Relaxed point defects in Sr2CuH5 (Ama2)

Each is one defect in a periodic cell, named by the atoms that it adds and removes. Nearby atoms may have rearranged, and its site needn't be the most stable one. Unless it was free, the lattice is the bulk crystal's, which may come from another functional.

Cu in place of one Sr atom (Cu11H50Sr19, charge -1), loosely relaxed in r2SCAN+rVV10:
80
Lattice="7.3013 -6.6055 2.2386 7.3013 6.6055 2.2386 -7.3013 0 8.9544" pbc="T T T"
H 1.25 -0.018 1.501
H 4.155 1.875 1.462
H 3.12 -2.03 1.573
H 5.587 -0.252 1.914
Sr 5.545 -2.859 2.082
Cu 1.691 -1.478 2.14
H 4.664 4.434 2.105
Cu 5.493 1.348 2.185
Cu 7.576 -5.451 2.874
H 4.253 -4.417 3.644
H 1.826 -1.33 3.724
H 9.212 -1.337 3.743
H 5.493 1.508 3.764
H 6.912 -4.398 4.019
H 1.897 1.683 4.232
H 7.978 3.884 4.173
Sr 1.848 -3.749 4.266
H 5.498 -1.718 4.298
H 9.191 1.579 4.305
H 3.093 4.336 4.277
Cu 5.474 -5.186 4.41
Sr -0.022 0.101 4.357
Sr 11.155 0.103 4.393
Sr 5.551 3.839 4.37
Sr 9.475 -3.57 4.458
Sr 3.691 -0.019 4.456
Sr 7.337 0.001 4.48
H 0.507 -2.094 5.847
H 7.85 -2.112 5.94
H 4.199 2.122 5.942
H 5.399 -5.052 5.998
H 3.141 -2.099 6.001
H -0.537 2.157 6.04
H 6.793 2.086 6.143
H -1.822 -0.136 6.247
H 1.83 0.172 6.334
H 9.236 0.171 6.293
H 5.439 -0.189 6.396
H 1.779 -4.874 6.498
H 12.523 -0.193 6.515
Sr 1.874 2.846 6.541
H 5.534 4.934 6.518
Sr 5.516 -2.808 6.606
Cu 1.774 -1.441 6.61
Cu -1.891 1.448 6.647
Cu 9.059 -1.376 6.713
Cu 5.433 1.414 6.708
H 3.185 4.461 8.001
H 4.133 -4.422 8.201
H 1.7 -1.584 8.188
H -1.959 1.47 8.229
H 0.551 4.442 8.162
H 8.929 -1.404 8.283
H 5.302 1.52 8.301
H -1.884 -1.662 8.725
H 5.48 -1.699 8.78
Sr 10.929 -0.004 8.825
H 1.897 1.705 8.75
Sr 5.5 3.881 8.773
Cu 1.914 5.085 8.821
Sr 1.734 -3.893 8.914
Sr 3.599 -0.122 8.856
Sr -3.869 -0.037 8.915
Sr -0.052 0.034 8.885
Sr -1.77 3.806 8.876
Sr 7.245 0.059 9.021
H 6.706 2.207 10.388
H 1.956 4.887 10.375
H 3.111 -2.2 10.475
H 0.521 -2.065 10.451
H -0.537 2.127 10.466
H -0.927 -5.476 10.603
H 1.856 0.179 10.666
H 5.353 -0.165 10.802
H 9.268 0.116 10.796
Cu 1.837 -1.386 11.109
H 1.661 -4.792 11.205
Sr 1.846 2.721 11.158
Cu 5.71 1.341 11.33
H 4.3 2.11 11.628
